Relaxed structures from a DFT study of an O vacancy near the interface of amorphous Al2O3 on amorphous InGaZnO4

They can include metastable forms and reference structures, such as a clean host or a free molecule. Learned potentials proposed many of the starting structures, and made any amorphous part.

A periodic cell (Al104Ga40In40O315Zn40), relaxed in HSE06:
539
Lattice="11 11 0 -11 11 0 0 0 25.6374" pbc="T T T"
O -3.413 9.475 0.241
O 7.58 9.467 0.214
O 0.264 9.917 0.239
O 0.255 20.902 0.233
Ga -2.7 3.745 0.289
Ga -2.708 14.752 0.311
In 2.585 3.946 0.481
In 2.586 14.955 0.493
O -5.306 7.196 0.631
O 5.704 7.191 0.633
Zn -4.146 11.224 0.61
Zn 6.911 11.232 0.636
Zn -7.424 11.526 0.672
Zn 3.555 11.541 0.653
O -2.007 5.317 1.047
In 3.581 7.513 1.046
Ga -5.309 5.318 1.075
In -0.037 6.129 1.128
In -7.425 7.526 1.079
O 1.396 7.708 1.099
In -1.588 9.084 1.088
Ga -5.315 16.304 1.072
O -2.024 16.328 1.076
In -0.053 17.131 1.143
O 1.379 18.701 1.113
In -1.597 20.063 1.057
O -5.142 14.224 1.177
O 5.855 14.229 1.165
O 3.833 5.397 1.272
O 3.838 16.403 1.295
O -1.932 2.679 1.61
Zn -0.022 2.872 1.599
O -7.673 9.765 1.561
O 3.354 9.8 1.557
O -7.951 13.205 1.612
O 3.077 13.208 1.619
O -1.936 13.681 1.616
Zn -0.03 13.886 1.633
O 0.384 0.948 1.721
O 0.395 11.959 1.737
Zn -9.544 9.633 1.826
Zn 1.479 9.636 1.815
O 0.917 4.453 2.159
O -5.367 11.302 2.164
O 0.907 15.475 2.19
O 5.811 11.286 2.301
O -1.336 7.501 2.517
O 8.812 10.552 2.489
O -1.333 18.524 2.53
O -2.153 10.502 2.604
Ga -5.19 13.067 2.552
Ga 5.816 13.105 2.556
O -4.604 5.58 2.864
Zn -2.554 5.772 2.894
O -4.622 16.556 2.861
Zn -2.553 16.771 2.937
O -6.657 7.718 3.092
O 4.306 7.692 3.052
Ga -0.583 11.286 3.129
Ga 10.375 11.283 3.087
In -6.647 9.903 3.403
In 4.294 9.861 3.437
Ga -8.136 12.999 3.409
Ga 2.863 13.003 3.416
Zn -2.159 2.855 3.517
O 0.441 9.688 3.483
Zn -2.171 13.794 3.533
O 0.415 20.718 3.499
O 1.099 6.688 3.661
O 1.091 17.723 3.731
O -3.851 12.927 3.811
O 7.161 13.033 3.815
Ga 1.374 4.846 3.931
Ga -0.227 7.931 3.937
O -6.384 13.638 3.874
O 4.61 13.665 3.868
Zn -5.976 15.636 3.993
Zn 5.009 15.688 3.992
Ga 1.353 15.868 3.967
Ga -0.24 18.97 3.962
In 7.39 10.895 4.129
O -8.065 11.319 4.084
O 2.922 11.322 4.093
Zn 2.903 7.095 4.25
O 1.66 2.977 4.346
O -1.738 4.553 4.255
In 6.021 7.309 4.272
In -4.941 7.367 4.326
O -4.873 9.433 4.343
O -1.741 15.504 4.259
Zn 2.92 18.119 4.274
O 6.047 9.365 4.383
In -3.433 10.895 4.358
O 1.673 13.991 4.355
O -0.892 1.449 4.484
O 3.229 5.157 4.543
O -0.901 12.453 4.494
O 3.213 16.176 4.562
Zn 1.645 10.129 5.004
Zn -9.347 10.17 5.013
O -3.104 17.882 5.005
O -3.094 6.95 5.106
O -7.993 8.826 5.145
O 3.019 8.796 5.128
O 8.747 10.05 5.507
Ga -5.304 13.341 5.513
Ga 5.698 13.377 5.492
O -4.816 15.138 5.532
O 6.16 15.183 5.537
Zn 0.114 2.936 5.649
Zn 0.081 13.86 5.613
O -0.329 8.055 5.723
O 0.848 4.87 5.832
O -2.126 10.131 5.788
O -0.374 19.102 5.762
O 6.568 11.85 5.935
O 0.815 15.857 5.859
In -2.778 5.021 5.96
O -4.4 11.863 6.042
In -2.775 15.981 5.955
O -5.93 6.83 6.137
O 5.094 6.798 6.124
In 2.772 3.993 6.321
In 2.761 14.966 6.318
In 9.762 11.523 6.488
O -6.904 13.276 6.546
O 4.122 13.257 6.561
In -2.363 19.207 6.566
Zn 0.298 6.486 6.703
In -2.257 8.223 6.7
O -10.185 10.709 6.704
O 0.957 10.666 6.734
Zn 0.272 17.497 6.695
In 3.899 8.245 6.939
In -7.12 8.288 6.944
In -1.082 11.473 6.946
O -1.284 2.579 7.037
Zn -8.288 11.894 7.112
Zn 2.725 11.875 7.098
O 1.46 13.49 7.137
O -1.306 13.577 7.078
O 1.466 2.513 7.171
O 4.178 10.336 7.324
O -1.569 6.229 7.38
O -6.832 10.376 7.35
Zn -5.382 16.366 7.411
Zn 5.595 16.354 7.396
O -1.616 17.292 7.361
O 1.804 7.593 7.592
O 1.713 18.646 7.61
In 6.346 10.79 7.667
O -3.587 4.418 7.796
O 7.049 8.786 7.821
In -4.62 10.825 7.799
O -3.582 15.452 7.805
O -3.964 8.806 7.864
Ga 0.884 9.197 7.877
Ga 0.78 20.252 7.871
O 3.949 4.471 7.967
O 3.941 15.439 7.962
O 8.414 11.398 8.143
O -2.614 11.405 8.427
O -0.835 8.875 8.457
In 8.064 13.532 8.502
In -2.963 13.577 8.538
Ga -6.661 13.703 8.506
Ga 4.385 13.676 8.522
O -4.982 12.913 8.62
O 6.059 12.853 8.646
O -0.885 20.039 8.681
In 0.215 2.999 8.788
In 0.231 14.023 8.753
Zn -2.416 5.457 9.015
O -6.819 8.281 9.037
O 4.193 8.276 9.048
Zn -2.434 16.529 9.01
O 3.305 12.128 9.094
O -7.729 12.181 9.098
Ga -7.169 10.177 9.226
Ga 3.863 10.171 9.214
O -0.07 11.951 9.15
O -5.148 6.037 9.32
O 5.891 6.071 9.324
O -9.073 9.756 9.295
O 1.959 9.705 9.356
O -0.095 1.092 9.559
Zn 2.244 7.529 9.582
In -4.722 8.055 9.634
O -1.532 14.824 9.629
Zn 2.237 18.57 9.57
O -1.577 3.747 9.651
In 6.276 8.107 9.651
O 5.677 10.342 9.823
O -5.419 10.438 9.918
O 1.639 3.856 10.017
Ga -1.035 7.903 10.048
In 9.329 10.884 9.976
Zn 1.579 11.503 10.04
O 1.605 14.842 10.043
Zn -9.384 11.508 10.071
O -2.687 7.015 10.197
Ga -1.027 18.899 10.196
O 4.484 14.386 10.349
O -2.689 18.039 10.264
Ga 4.684 5.254 10.42
O 0.449 6.891 10.38
In -1.624 11.216 10.363
O -6.502 14.391 10.364
Ga 4.656 16.235 10.431
O 0.485 17.936 10.439
Zn 6.109 12.217 10.546
Zn -5.013 12.5 10.564
O 8.061 12.465 10.595
O -3.079 12.758 10.642
O 3.189 6.375 10.793
O 3.165 17.392 10.815
Ga 2.842 2.971 11.18
O -1.3 9.344 11.226
Ga 2.843 13.944 11.161
O -1.312 20.364 11.353
In 1.162 5.273 11.585
O -7.67 9.329 11.611
O 2.104 12.359 11.649
In 1.212 16.314 11.627
In -1.835 2.788 11.75
O -8.851 12.357 11.686
In -1.829 14.021 11.712
O 3.379 9.332 11.849
O -5.134 8.424 11.879
Zn -3.441 6.243 11.952
Ga -6.801 7.482 11.989
Ga 4.187 7.471 12.019
O 5.874 8.419 11.999
Zn -5.956 10.311 12.031
Zn -3.512 17.285 12.016
O -5.627 5.904 12.097
O 5.39 5.877 12.091
O -0.787 12.109 12.1
O 5.238 12.185 12.239
O -0.056 3.578 12.285
O -5.801 12.213 12.263
O -2.896 4.494 12.396
Zn 4.994 10.293 12.387
O -0.163 14.907 12.358
O 2.822 4.197 12.518
O 2.862 15.185 12.486
O -3.011 15.524 12.481
O -0.882 0.977 12.822
Ga 0.921 1.263 13.027
Ga -1.228 8.895 13.015
Ga -8.833 9.15 13.021
Ga 0.83 12.241 12.996
O -2.754 7.756 13.164
Ga -1.274 19.966 13.174
Ga 2.253 9.126 13.318
O -2.728 18.749 13.287
O 0.514 8.258 13.381
O 0.507 19.288 13.36
Zn 4.353 4.768 13.474
O 3.198 7.358 13.531
Zn 4.345 15.769 13.474
O 0.555 5.568 13.6
O 3.271 18.689 13.574
Ga -4.355 8.445 13.7
Ga -5.032 12.892 13.748
Ga 5.956 12.977 13.692
O 0.851 16.623 13.744
Ga 6.643 8.417 13.811
O 7.806 13.152 13.754
O -9.358 10.7 13.858
O 1.453 10.75 13.888
O -3.178 13.104 13.9
O -4.953 10.148 13.978
O 5.887 14.778 14.04
Al -3.256 4.044 14.064
Al 0.057 3.952 14.069
O 6.239 10.181 14.089
O -5.158 14.694 14.111
Al -3.288 15.009 14.144
Al 0.058 15.072 14.141
O 0.854 13.484 14.309
O 0.986 2.459 14.362
O -1.548 9.942 14.476
Al 0.642 6.947 14.59
O 9.541 9.908 14.728
Al 0.705 18.053 14.657
O -1.576 3.789 14.846
In 9.298 12.037 14.819
O -1.584 14.965 14.913
O -3.547 5.598 15.019
O 3.064 9.25 15.096
O -3.61 16.559 15.08
O -5.245 7.684 15.234
O 4.094 5.687 15.345
Al 3.594 7.512 15.332
O 5.704 7.601 15.256
O -7.487 9.558 15.285
O -5.895 12.307 15.334
O 4.137 16.783 15.28
Al -7.284 7.621 15.371
Al -5.967 10.531 15.36
In -2.286 11.797 15.356
O 5.313 12.45 15.383
O -0.82 7.22 15.522
Al -9.014 10.453 15.596
Al 1.91 10.475 15.636
O -0.757 18.226 15.606
O 1.932 6.757 15.73
Al 6.162 10.923 15.693
O 3.054 3.392 15.848
Al -5.168 5.752 15.831
O 3.078 14.462 15.771
O 2.038 17.945 15.773
Al -1.135 8.968 15.917
Al -5.227 16.696 15.883
O 0.696 15.322 16.046
Al 2.447 16.122 16.041
Al -2.325 17.446 15.975
Al 1.403 2.514 16.105
O 0.654 4.253 16.055
Al 2.435 5.044 16.088
Al -2.378 6.51 16.054
Al 1.371 13.549 16.064
O 7.802 11.324 16.227
Al -1.128 19.93 16.218
O -8.768 11.976 16.332
O 2.241 12.039 16.285
O 0.616 20.581 16.328
O -2.756 8.3 16.356
O 0.436 9.68 16.365
Al -6.416 13.73 16.392
Al 4.589 13.8 16.386
O -2.809 19.165 16.376
O -0.475 1.872 16.491
O -0.405 12.967 16.62
Al -1.18 3.584 16.661
Al -1.192 14.61 16.704
O 5.528 9.732 16.808
O -5.283 15.075 16.795
O 5.734 15.165 16.77
Al 6.513 8.19 16.95
Al -4.41 8.313 16.945
O -5.426 9.803 16.863
O -2.071 5.155 17.18
O 8.064 13.823 17.237
O -2.098 16.186 17.227
O -4.301 6.463 17.333
O -7.018 7.694 17.322
O 3.909 7.673 17.277
O -2.956 13.848 17.299
O -4.441 17.364 17.43
Al -3.717 4.338 17.611
Al -3.756 15.384 17.648
O 2.711 10.192 17.67
Al 4.159 9.317 17.832
O -8.198 10.199 17.813
Al 7.881 12.169 17.772
O 2.515 16.263 17.82
O 2.495 5.218 17.855
Al -6.755 9.311 17.936
Al -3.088 12.203 17.873
O -6.699 12.92 17.927
O 4.305 12.976 17.905
O 1.538 2.586 18.062
Al 0.961 9.614 18.088
Al 2.633 12.095 18.127
O 1.593 13.646 18.067
Al 1.069 20.608 18.059
Al -8.351 12.066 18.174
Al 2.706 6.883 18.336
Al 2.735 17.906 18.344
O -0.839 20.111 18.383
O -0.678 3.535 18.491
O -0.664 14.583 18.526
Al -0.123 1.801 18.622
O 1.366 7.971 18.555
O -0.782 9.136 18.648
O 6.472 11.548 18.633
Al -0.093 12.842 18.578
Al 1.163 15.345 18.636
O 1.384 18.989 18.599
Al 1.145 4.315 18.657
O -4.244 8.533 18.732
O 6.737 8.499 18.719
O -4.491 11.543 18.675
O 9.314 11.827 18.738
O -10.151 11.206 18.814
O 0.879 11.251 18.815
O -1.668 11.877 18.833
O 0.123 5.769 18.913
O 0.125 16.797 18.866
Al -3.789 6.809 19.142
Al -1.54 5.076 19.208
Al -1.536 16.092 19.217
Al -3.799 17.795 19.176
O -3.542 4.777 19.312
O -2.053 6.855 19.312
Al -0.303 7.472 19.293
Al -0.301 18.464 19.263
O -3.535 15.785 19.361
O -2.055 17.879 19.355
Al -5.876 12.533 19.48
Al 5.114 12.536 19.451
O 4.537 9.362 19.615
Al 9.484 10.298 19.593
O -6.418 9.359 19.695
Al -1.505 10.349 19.695
Al -4.599 9.987 19.838
Al 6.371 9.981 19.777
O 3.457 6.746 19.935
O -7.662 11.929 19.915
O 3.358 11.909 19.858
O 3.472 17.767 19.951
O 1.881 4.246 20.346
O -5.039 6.415 20.348
O 1.874 15.299 20.346
O 0.446 1.921 20.429
O 5.947 6.414 20.385
O 0.476 12.957 20.427
O -5.002 13.826 20.447
O 5.987 13.83 20.437
O -2.993 10.198 20.539
O 8.004 10.165 20.465
Al 4.834 7.787 20.73
Al -10.032 11.205 20.702
Al 0.97 11.246 20.713
Al -6.137 7.78 20.781
O -8.925 9.778 20.848
O 2.06 9.794 20.845
Al -4.846 15.647 20.805
Al 6.154 15.648 20.786
O -1.241 4.732 20.936
Al 3.751 10.499 20.925
O -5.426 11.381 20.892
O 5.576 11.38 20.864
O -1.22 15.745 20.943
O 0.103 7.498 21.018
Al -7.248 10.502 20.953
O 0.115 18.505 20.989
O -0.548 21.338 21.028
Al 2.947 5.488 21.056
O -0.552 10.422 21.118
Al 2.954 16.51 21.066
O 6.185 8.823 21.438
Al 1.293 3.001 21.471
O -4.775 8.798 21.487
Al 1.306 14.035 21.466
O 4.369 4.58 21.636
O 4.38 15.599 21.633
Al 0.052 5.799 21.808
Al 1.658 8.2 21.771
Al -4.389 12.692 21.818
Al 6.594 12.688 21.797
Al 0.061 16.808 21.807
Al 1.668 19.193 21.771
O -7.384 8.257 22.021
O 3.604 8.258 21.994
O 1.821 6.293 22.145
Al 7.593 9.636 22.101
Al -3.387 9.637 22.162
O -2.726 13.365 22.248
O 8.261 13.357 22.228
O 1.823 17.311 22.157
O -3.811 4.872 22.298
O -3.805 15.87 22.31
Al -2.127 4.209 22.386
Al -2.114 15.225 22.392
O -10.02 11.477 22.511
O 1.007 11.511 22.532
O -8.324 13.463 22.511
O 2.699 13.487 22.493
O 0.42 3.98 22.619
O 0.44 14.997 22.636
O -7.149 10.946 22.747
O 3.868 10.959 22.736
Al -0.403 21.238 22.84
Al -0.375 10.276 22.888
Al -6.864 14.373 22.91
Al 4.15 14.391 22.91
O -1.925 9.095 23.009
O 9.053 9.082 22.956
O -4.005 11.125 23.008
O 7 11.122 22.982
O -1.214 5.954 23.086
O -5.385 13.429 23.109
O 5.613 13.417 23.112
O -1.21 16.959 23.081
O 0.775 8.886 23.276
Al -8.554 11.854 23.304
Al 2.475 11.882 23.3
O 0.76 19.87 23.268
O -5.956 6.468 23.582
O 5.037 6.47 23.592
Al -6.851 7.926 23.647
Al 4.148 7.931 23.619
Al -4.412 5.774 23.71
Al -5.655 10.846 23.698
Al 5.356 10.848 23.702
Al -4.422 16.769 23.713
Al -1.724 18.477 23.75
Al -1.711 7.477 23.767
Al 8.692 12.719 23.842
Al -2.291 12.747 23.867
O -1.694 3.543 24.182
O -3.411 7.18 24.192
O -5.632 9.149 24.249
O 5.368 9.146 24.227
O 9.981 11.519 24.151
O -0.999 11.553 24.186
O -1.681 14.558 24.203
O -3.417 18.174 24.18
Al 0.094 3.914 24.313
Al 0.106 14.928 24.329
O 2.833 8.061 24.75
O -6.937 14.492 24.673
O 4.066 14.491 24.676
O 2.826 19.047 24.765
Al 1.044 8.409 25.006
O -8.863 11.518 24.96
O 2.143 11.541 24.954
Al -5.284 13.665 25.008
Al 5.718 13.66 25.009
Al 1.038 19.396 25.006
O -4.308 4.621 25.096
O -4.313 15.618 25.099
O 1.003 5.109 25.203
O -0.727 7.674 25.23
Al -4.436 8.233 25.194
Al 6.554 8.225 25.178
O -5.823 11.839 25.158
O 5.198 11.822 25.193
O -3.501 12.969 25.165
O 7.503 12.962 25.159
O 1.007 16.129 25.22
O -0.74 18.667 25.216
O 0.549 2.546 25.313
O 0.575 13.574 25.346
Al 0.429 0.724 25.487
Al 0.441 11.749 25.505
